Relaxed structures from a DFT study of Si(CH3)2(CHCH2) adsorbed on Cu(111)

They can include metastable forms and reference structures, such as a clean host or a free molecule. Learned potentials proposed many of the starting structures, and made any amorphous part.

A slab (C4Cu64H9Si), relaxed in rev-vdW-DF2 with the first 32 atoms held:
78
Lattice="10.2041 0 0 -5.102 8.837 0 0 0 22.5" pbc="T T F"
Cu 1.276 0.736 6
Cu 3.826 0.736 6
Cu 6.378 0.736 6
Cu 8.929 0.736 6
Cu 0 2.946 6
Cu 2.551 2.946 6
Cu 5.102 2.946 6
Cu 7.653 2.946 6
Cu -1.276 5.155 6
Cu 1.275 5.155 6
Cu 3.826 5.155 6
Cu 6.378 5.155 6
Cu -2.551 7.364 6
Cu 0 7.364 6
Cu 2.551 7.364 6
Cu 5.102 7.364 6
Cu 0 0 8.083
Cu 2.551 0 8.083
Cu 5.102 0 8.083
Cu 7.653 0 8.083
Cu -1.276 2.209 8.083
Cu 1.275 2.209 8.083
Cu 3.826 2.209 8.083
Cu 6.378 2.209 8.083
Cu -2.551 4.418 8.083
Cu 0 4.418 8.083
Cu 2.551 4.418 8.083
Cu 5.102 4.418 8.083
Cu -3.827 6.628 8.083
Cu -1.276 6.628 8.083
Cu 1.276 6.628 8.083
Cu 3.826 6.628 8.083
Cu 2.519 1.497 10.139
Cu 5.074 1.491 10.147
Cu 7.62 1.486 10.14
Cu -1.308 3.702 10.144
Cu 1.242 3.7 10.142
Cu 3.792 3.706 10.143
Cu 6.339 3.7 10.133
Cu -2.583 5.914 10.149
Cu -0.03 5.913 10.146
Cu -1.316 8.125 10.145
Cu 1.252 8.12 10.136
Cu -0.049 1.484 10.162
Cu 2.515 5.926 10.157
Cu 5.067 5.934 10.183
Cu -3.88 8.112 10.184
Cu 3.819 8.11 10.168
Cu 1.246 0.796 12.178
Cu 3.79 0.768 12.203
Cu 6.322 0.765 12.221
Cu 8.851 0.761 12.227
Cu -0.046 2.973 12.207
Cu 2.507 2.979 12.213
Cu 5.059 2.968 12.21
Cu 7.609 2.973 12.194
Cu 6.352 5.143 12.176
Cu -1.307 5.172 12.214
Cu 1.228 5.179 12.2
Cu 3.774 5.167 12.189
Cu -2.57 7.386 12.207
Cu -0.044 7.388 12.193
Cu 2.506 7.421 12.234
Cu 5.096 7.382 12.407
Si 3.25 8.117 14.418
C -4.072 7.749 14.522
C 4.875 7.179 14.573
H -3.941 8.836 14.555
H 4.824 6.095 14.744
H -3.166 7.158 14.701
H -0.852 1.578 14.891
H 1.896 6.095 15.075
H 7.61 1.529 15.224
C 8.544 0.951 15.296
H 0.96 7.592 15.284
C 1.957 7.142 15.403
H 8.757 0.748 16.36
H 2.233 7.168 16.472

A slab (C4Cu64H9Si), relaxed in rev-vdW-DF2 with the first 32 atoms held:
78
Lattice="10.2041 0 0 -5.102 8.837 0 0 0 22.5" pbc="T T F"
Cu 1.276 0.736 6
Cu 3.826 0.736 6
Cu 6.378 0.736 6
Cu 8.929 0.736 6
Cu 0 2.946 6
Cu 2.551 2.946 6
Cu 5.102 2.946 6
Cu 7.653 2.946 6
Cu -1.276 5.155 6
Cu 1.275 5.155 6
Cu 3.826 5.155 6
Cu 6.378 5.155 6
Cu -2.551 7.364 6
Cu 0 7.364 6
Cu 2.551 7.364 6
Cu 5.102 7.364 6
Cu 0 0 8.083
Cu 2.551 0 8.083
Cu 5.102 0 8.083
Cu 7.653 0 8.083
Cu -1.276 2.209 8.083
Cu 1.275 2.209 8.083
Cu 3.826 2.209 8.083
Cu 6.378 2.209 8.083
Cu -2.551 4.418 8.083
Cu 0 4.418 8.083
Cu 2.551 4.418 8.083
Cu 5.102 4.418 8.083
Cu -3.827 6.628 8.083
Cu -1.276 6.628 8.083
Cu 1.276 6.628 8.083
Cu 3.826 6.628 8.083
Cu -0.033 1.492 10.145
Cu 2.52 1.491 10.141
Cu 5.066 1.492 10.136
Cu 7.613 1.492 10.135
Cu 3.794 3.699 10.139
Cu -2.58 5.907 10.116
Cu 2.518 5.915 10.143
Cu 1.246 8.124 10.138
Cu -1.313 3.704 10.152
Cu 1.243 3.702 10.152
Cu 6.341 3.716 10.152
Cu -0.039 5.912 10.154
Cu 5.077 5.933 10.196
Cu -3.878 8.107 10.19
Cu -1.323 8.115 10.152
Cu 3.816 8.108 10.185
Cu 1.244 0.785 12.184
Cu 3.784 0.758 12.201
Cu 6.325 0.768 12.205
Cu 8.871 0.798 12.178
Cu -0.041 2.976 12.218
Cu 2.511 2.97 12.218
Cu 5.058 2.967 12.195
Cu 7.611 2.961 12.203
Cu -1.315 5.175 12.23
Cu 1.228 5.176 12.212
Cu 3.773 5.155 12.174
Cu 6.384 5.176 12.23
Cu -2.581 7.352 12.213
Cu -0.032 7.395 12.194
Cu 2.488 7.385 12.197
Cu 5.027 7.412 12.433
Si -3.279 6.272 14.4
C 4.239 7.39 14.579
C 5.603 7.608 14.56
H 3.827 6.379 14.657
H -4.26 8.646 14.684
H 3.532 8.205 14.765
H 5.351 4.348 14.939
H -1.418 7.865 15.012
H 7.046 3.917 15.239
H -0.922 6.173 15.233
C 6.309 4.729 15.32
C -1.759 6.877 15.355
H 6.187 4.997 16.384
H -2.015 6.939 16.426

A slab (C4Cu64H9Si), relaxed in rev-vdW-DF2 with the first 32 atoms held:
78
Lattice="10.2041 0 0 -5.102 8.837 0 0 0 22.5" pbc="T T F"
Cu 1.276 0.736 6
Cu 3.826 0.736 6
Cu 6.378 0.736 6
Cu 8.929 0.736 6
Cu 0 2.946 6
Cu 2.551 2.946 6
Cu 5.102 2.946 6
Cu 7.653 2.946 6
Cu -1.276 5.155 6
Cu 1.275 5.155 6
Cu 3.826 5.155 6
Cu 6.378 5.155 6
Cu -2.551 7.364 6
Cu 0 7.364 6
Cu 2.551 7.364 6
Cu 5.102 7.364 6
Cu 0 0 8.083
Cu 2.551 0 8.083
Cu 5.102 0 8.083
Cu 7.653 0 8.083
Cu -1.276 2.209 8.083
Cu 1.275 2.209 8.083
Cu 3.826 2.209 8.083
Cu 6.378 2.209 8.083
Cu -2.551 4.418 8.083
Cu 0 4.418 8.083
Cu 2.551 4.418 8.083
Cu 5.102 4.418 8.083
Cu -3.827 6.628 8.083
Cu -1.276 6.628 8.083
Cu 1.276 6.628 8.083
Cu 3.826 6.628 8.083
Cu -0.032 1.495 10.147
Cu 2.521 1.493 10.145
Cu 1.235 3.707 10.143
Cu 3.801 3.703 10.136
Cu -0.033 5.916 10.139
Cu 2.523 5.908 10.149
Cu 5.069 5.905 10.138
Cu -3.859 8.119 10.144
Cu -1.309 8.118 10.141
Cu 1.241 8.123 10.143
Cu 3.788 8.118 10.133
Cu 5.067 1.509 10.159
Cu 7.617 1.516 10.184
Cu -1.33 3.693 10.186
Cu 6.371 3.691 10.168
Cu -2.602 5.902 10.162
Cu 6.324 0.746 12.19
Cu 8.904 0.724 12.176
Cu 1.246 0.753 12.214
Cu 3.781 0.762 12.201
Cu -0.02 2.966 12.205
Cu 2.505 2.969 12.189
Cu 5.056 3.003 12.228
Cu -1.306 5.214 12.175
Cu 1.237 5.185 12.204
Cu 3.773 5.184 12.225
Cu 6.296 5.178 12.234
Cu -2.596 7.392 12.204
Cu -0.045 7.396 12.214
Cu 2.507 7.386 12.21
Cu 5.058 7.392 12.193
Cu 7.649 2.959 12.415
Si 5.799 3.87 14.405
C -1.58 3.198 14.547
C 7.313 2.763 14.574
H -1.338 4.265 14.59
H 7.146 1.688 14.732
H -0.744 2.514 14.729
H -3.162 6.037 14.91
H 4.219 2.009 15.046
H 3.458 3.602 15.248
H 5.301 6.183 15.224
C 6.164 5.504 15.3
C 4.396 3.043 15.375
H 4.664 3.037 16.445
H 6.338 5.268 16.365

A slab (C4Cu64H9Si), relaxed in rev-vdW-DF2 with the first 32 atoms held:
78
Lattice="10.2041 0 0 -5.102 8.837 0 0 0 22.5" pbc="T T F"
Cu 1.276 0.736 6
Cu 3.826 0.736 6
Cu 6.378 0.736 6
Cu 8.929 0.736 6
Cu 0 2.946 6
Cu 2.551 2.946 6
Cu 5.102 2.946 6
Cu 7.653 2.946 6
Cu -1.276 5.155 6
Cu 1.275 5.155 6
Cu 3.826 5.155 6
Cu 6.378 5.155 6
Cu -2.551 7.364 6
Cu 0 7.364 6
Cu 2.551 7.364 6
Cu 5.102 7.364 6
Cu 0 0 8.083
Cu 2.551 0 8.083
Cu 5.102 0 8.083
Cu 7.653 0 8.083
Cu -1.276 2.209 8.083
Cu 1.275 2.209 8.083
Cu 3.826 2.209 8.083
Cu 6.378 2.209 8.083
Cu -2.551 4.418 8.083
Cu 0 4.418 8.083
Cu 2.551 4.418 8.083
Cu 5.102 4.418 8.083
Cu -3.827 6.628 8.083
Cu -1.276 6.628 8.083
Cu 1.276 6.628 8.083
Cu 3.826 6.628 8.083
Cu -0.034 1.487 10.148
Cu 2.525 1.499 10.144
Cu 5.069 1.487 10.134
Cu 7.617 1.49 10.146
Cu -1.31 3.701 10.145
Cu 1.243 3.696 10.148
Cu -2.588 5.914 10.137
Cu -0.034 5.916 10.136
Cu -3.859 8.116 10.14
Cu -1.317 8.117 10.149
Cu 1.243 8.118 10.142
Cu 3.792 3.724 10.186
Cu 6.344 3.72 10.159
Cu 2.537 5.897 10.186
Cu 5.044 5.892 10.166
Cu 3.807 8.108 10.158
Cu 1.238 0.769 12.19
Cu 3.786 0.757 12.207
Cu 6.338 0.759 12.215
Cu 8.889 0.758 12.202
Cu 5.082 2.939 12.172
Cu -0.053 2.964 12.211
Cu 2.495 2.958 12.205
Cu 7.614 2.969 12.202
Cu -1.316 5.179 12.2
Cu 1.191 5.181 12.178
Cu 6.347 5.212 12.237
Cu -2.579 7.394 12.22
Cu -0.046 7.392 12.21
Cu 2.497 7.411 12.193
Cu 5.092 7.375 12.221
Cu 3.753 5.161 12.422
Si 5.551 6.146 14.4
H 4.034 3.453 14.613
C 3.326 4.286 14.559
C 3.761 5.596 14.578
H 2.276 4.028 14.733
H 2.997 6.375 14.722
H 6.528 3.87 14.969
H 5.008 8.549 14.973
H -2.5 5.173 15.234
H -3.465 8.205 15.185
C 6.643 4.902 15.331
C -4.477 7.793 15.319
H 6.36 4.939 16.398
H 5.56 7.61 16.395

A slab (C4Cu64H9Si), relaxed in rev-vdW-DF2 with the first 32 atoms held:
78
Lattice="10.2041 0 0 -5.102 8.837 0 0 0 22.5" pbc="T T F"
Cu 1.276 0.736 6
Cu 3.826 0.736 6
Cu 6.378 0.736 6
Cu 8.929 0.736 6
Cu 0 2.946 6
Cu 2.551 2.946 6
Cu 5.102 2.946 6
Cu 7.653 2.946 6
Cu -1.276 5.155 6
Cu 1.275 5.155 6
Cu 3.826 5.155 6
Cu 6.378 5.155 6
Cu -2.551 7.364 6
Cu 0 7.364 6
Cu 2.551 7.364 6
Cu 5.102 7.364 6
Cu 0 0 8.083
Cu 2.551 0 8.083
Cu 5.102 0 8.083
Cu 7.653 0 8.083
Cu -1.276 2.209 8.083
Cu 1.275 2.209 8.083
Cu 3.826 2.209 8.083
Cu 6.378 2.209 8.083
Cu -2.551 4.418 8.083
Cu 0 4.418 8.083
Cu 2.551 4.418 8.083
Cu 5.102 4.418 8.083
Cu -3.827 6.628 8.083
Cu -1.276 6.628 8.083
Cu 1.276 6.628 8.083
Cu 3.826 6.628 8.083
Cu 5.068 1.491 10.146
Cu 7.619 1.49 10.147
Cu 3.79 3.704 10.134
Cu 6.352 3.705 10.143
Cu -2.586 5.913 10.138
Cu 2.522 5.907 10.142
Cu 5.061 5.907 10.148
Cu -3.86 8.12 10.139
Cu -1.312 8.119 10.145
Cu 1.242 8.115 10.148
Cu 3.8 8.117 10.135
Cu -0.033 1.511 10.181
Cu 2.517 1.509 10.156
Cu -1.289 3.688 10.186
Cu 1.216 3.69 10.167
Cu -0.018 5.9 10.161
Cu 1.246 0.74 12.188
Cu 8.87 0.726 12.179
Cu 3.785 0.763 12.203
Cu 6.325 0.754 12.213
Cu 2.512 3.005 12.223
Cu 5.065 2.97 12.195
Cu 7.587 2.962 12.205
Cu -1.333 5.213 12.177
Cu 1.273 5.181 12.231
Cu 3.801 5.184 12.223
Cu 6.33 5.185 12.204
Cu -2.594 7.394 12.217
Cu -0.042 7.391 12.204
Cu 2.514 7.394 12.197
Cu 5.062 7.386 12.212
Cu -0.077 2.962 12.406
Si 1.79 3.806 14.406
C -1.049 3.188 14.533
C 0.253 2.73 14.566
H -1.273 4.259 14.582
H 0.399 1.65 14.717
H 8.306 2.519 14.71
H 0.593 6.004 14.896
H 3.323 1.915 15.065
H 2.336 6.11 15.217
H 4.122 3.492 15.257
C 1.458 5.452 15.291
C 3.171 2.955 15.387
H 1.274 5.224 16.355
H 2.901 2.964 16.457
